Relaxed surfaces of HgMoO4 (C2/c)

Miller indices refer to the conventional cell with roughly a = 11.3 Å, b = 6.1 Å, c = 5.2 Å, beta = 112.3°. A slab's termination, or an adsorbate's site, needn't be the most stable one. Unless it was free, the lattice is the bulk crystal's, which may come from another functional.

A (111) slab (8 Hg, 8 Mo and 32 O atoms), relaxed in r2SCAN+U:
48
Lattice="6.4234 0 0 -1.2484 7.8978 0 0 0 27.2648" pbc="T T F"
O 5.397 3.23 7.218
O 2.662 6.634 7.928
O -0.962 6.342 8.065
O 0.094 1.041 8.638
Hg 1.518 5.165 8.726
Mo 4.196 7.276 8.738
Hg 2.126 1.057 8.798
Mo 5.241 2.848 8.848
O 4.164 1.172 8.861
O 3.933 3.845 9.398
O 0.438 3.661 9.552
O 4.094 6.835 10.4
O 0.783 6.925 10.574
O 5.565 2.3 11.108
O 2.017 1.981 11.222
Mo 0.776 3.038 11.788
O 1.829 4.663 11.818
Hg 4.473 0.845 12.034
Hg 3.862 4.718 11.959
O -0.527 4.843 12.134
Mo 0.508 6.475 12.22
O -0.735 7.532 12.756
O 2.139 7.266 12.932
O 0.588 2.613 13.445
O 3.662 2.601 13.82
O 0.862 5.846 14.332
O 3.737 5.581 14.509
Mo 2.494 6.637 15.045
O 4.777 0.372 15.131
Hg -0.223 4.369 15.23
Hg 0.388 0.496 15.306
O 2.421 0.551 15.447
Mo 3.474 2.176 15.477
O 2.233 3.233 16.043
O 5.109 2.915 16.156
O 2.219 6.187 16.691
O 5.331 6.278 16.864
O 3.812 1.554 17.713
O 0.317 1.369 17.867
Mo 5.432 2.366 18.417
O 0.086 4.042 18.404
Hg 2.732 0.05 18.538
Hg 2.124 4.158 18.467
Mo 5.229 5.836 18.527
O 4.156 4.173 18.627
O 3.964 6.77 19.2
O 0.34 6.478 19.337
O 5.277 1.984 20.047

A (010) slab (8 Hg, 8 Mo and 32 O atoms), relaxed in r2SCAN+U:
48
Lattice="5.1435 0 0 0.9748 10.4969 0 0 0 25.7178" pbc="T T F"
O 5.198 0.961 7.345
O 3.492 9.536 7.345
O 1.077 4.085 7.507
O 2.469 6.412 7.507
Mo 1.286 0 8.282
Hg 4.238 2.553 8.273
Hg 4.452 7.944 8.273
Mo 1.773 5.248 8.553
O 3.312 4.178 9.138
O 5.378 6.319 9.138
O 2.121 1.177 9.246
O 1.426 9.32 9.246
O 0.724 4.229 10.289
O 2.823 6.268 10.289
O 4.571 1.171 10.642
O 4.119 9.326 10.642
Mo 4.345 5.248 10.891
Hg 1.554 2.66 11.335
Hg 1.993 7.837 11.335
Mo 3.858 0 11.692
O 3.675 4.067 11.955
O 5.015 6.429 11.955
O 2.369 1.054 12.327
O 1.178 9.443 12.327
O 4.94 1.054 13.391
O 3.75 9.443 13.391
O 1.103 4.067 13.763
O 2.443 6.429 13.763
Mo 1.286 0 14.025
Hg 4.125 2.66 14.382
Hg 4.565 7.837 14.382
Mo 1.773 5.248 14.826
O 1.999 1.171 15.076
O 1.547 9.326 15.076
O 3.295 4.229 15.429
O 5.395 6.268 15.429
O 4.693 1.177 16.472
O 3.997 9.32 16.472
O 0.741 4.178 16.58
O 2.806 6.319 16.58
Mo 4.345 5.248 17.165
Mo 3.858 0 17.436
Hg 1.666 2.553 17.445
Hg 1.881 7.944 17.445
O 3.649 4.085 18.211
O 5.041 6.412 18.211
O 2.627 0.961 18.372
O 0.92 9.536 18.372

A (110) slab (8 Hg, 8 Mo and 32 O atoms), relaxed in r2SCAN+U:
48
Lattice="6.4234 0 0 -3.0855 9.7303 0 0 0 25.1566" pbc="T T F"
O 2.033 5.462 7.317
O 0.461 0.245 7.516
Hg -1.264 8.494 7.771
O 5.266 2.379 8.349
O 0.29 7.308 8.281
Mo 1.708 6.252 8.757
Mo 0.089 1.381 8.922
O 3.147 7.353 8.917
O 1.564 2.403 8.954
Hg -1.477 4.868 9.839
O 0.543 4.979 9.776
O 2.91 4.825 9.865
O 5.347 0.163 10.002
O -1.796 9.563 10.104
Hg 3.329 0.073 10.183
Mo 1.817 3.494 10.815
O 0.163 2.406 10.872
O 1.724 7.328 10.916
Mo 3.408 8.282 10.972
O 3.138 2.444 11.185
O -1.79 7.102 11.254
O 1.461 4.223 12.332
O 3.164 9.021 12.513
Hg 5.558 1.95 12.569
Hg 0.698 6.78 12.587
O 0.006 9.439 12.644
O 4.795 4.507 12.825
O 1.622 1.628 13.902
O 3.117 6.285 13.971
Mo 2.847 0.448 14.184
O 4.531 1.401 14.241
Mo 4.438 5.235 14.342
O -0.331 6.323 14.285
Hg 2.926 8.656 14.974
O -1.457 8.897 15.053
O 0.908 8.566 15.154
Hg 1.309 3.862 15.317
O 3.345 3.904 15.292
O -0.711 3.751 15.381
O 3.109 1.376 16.239
O -1.732 6.327 16.202
Mo -0.257 7.348 16.235
Mo 4.548 2.478 16.399
O 0.99 6.351 16.807
O 5.965 1.421 16.876
Hg 1.096 0.235 17.385
O -0.629 8.484 17.641
O 4.222 3.268 17.839

A (001) slab (12 Hg, 12 Mo and 48 O atoms), relaxed in r2SCAN+U:
72
Lattice="6.122 0 0 0 11.2944 0 0 0 28.9209" pbc="T T F"
O 4.124 2.334 7.289
Hg 3.306 4.123 7.312
O 2.647 5.977 7.253
O 5.923 0.287 7.52
O 0.768 7.912 7.5
Mo 5.026 1.306 8.539
Mo 1.796 7.043 8.513
O 3.844 0.379 9.392
O 5.634 2.92 9.546
O 0.779 6.05 9.51
O 2.496 8.553 9.497
Hg 1.501 10.329 9.671
O 2.299 3.142 9.77
O 5.318 8.856 9.843
O 0.501 0.811 9.917
Hg 4.704 4.719 9.869
O 3.621 6.462 9.857
Mo 1.197 2.392 10.85
Mo 4.239 8.018 10.856
O 2.203 1.488 11.922
O 0.594 3.892 11.884
O 5.273 7.144 11.933
O 3.605 9.54 11.891
Hg 4.577 0.019 12.064
Hg 1.546 5.682 12.06
O 3.947 4.193 12.218
O 2.502 7.458 12.237
O 0.832 9.828 12.208
O 5.552 1.799 12.264
Mo 4.958 3.291 13.298
Mo 1.888 8.973 13.266
O 3.857 2.49 14.343
O 5.591 4.84 14.309
O 0.835 8.113 14.325
O 2.508 10.488 14.3
Hg 1.511 0.965 14.469
Hg 4.611 6.629 14.452
O 0.531 2.754 14.612
O 2.265 5.103 14.578
O 3.614 8.4 14.621
O 5.287 10.775 14.596
Mo 1.164 4.303 15.623
Mo 4.234 9.915 15.655
O 3.62 0.136 16.684
O 2.175 3.4 16.703
O 0.57 5.794 16.657
O 5.29 9.06 16.713
Hg 4.576 1.912 16.861
Hg 1.545 7.574 16.857
O 0.849 0.45 16.987
O 5.528 3.702 17.037
O 3.919 6.106 16.999
O 2.517 9.348 17.03
Mo 4.925 5.201 18.071
Mo 1.883 10.87 18.065
O 5.621 6.783 19.003
O 2.501 1.131 19.064
Hg 1.418 2.875 19.052
O 0.804 10.032 19.078
O 3.823 4.451 19.151
Hg 4.621 8.559 19.25
O 5.343 1.543 19.411
O 0.488 4.674 19.375
O 3.626 10.335 19.424
O 2.278 7.215 19.529
Mo 4.326 0.55 20.408
Mo 1.096 6.288 20.382
O 0.199 7.307 21.401
O 5.354 10.976 21.421
Hg 2.816 3.471 21.609
O 1.998 5.26 21.632
O 3.475 1.616 21.668
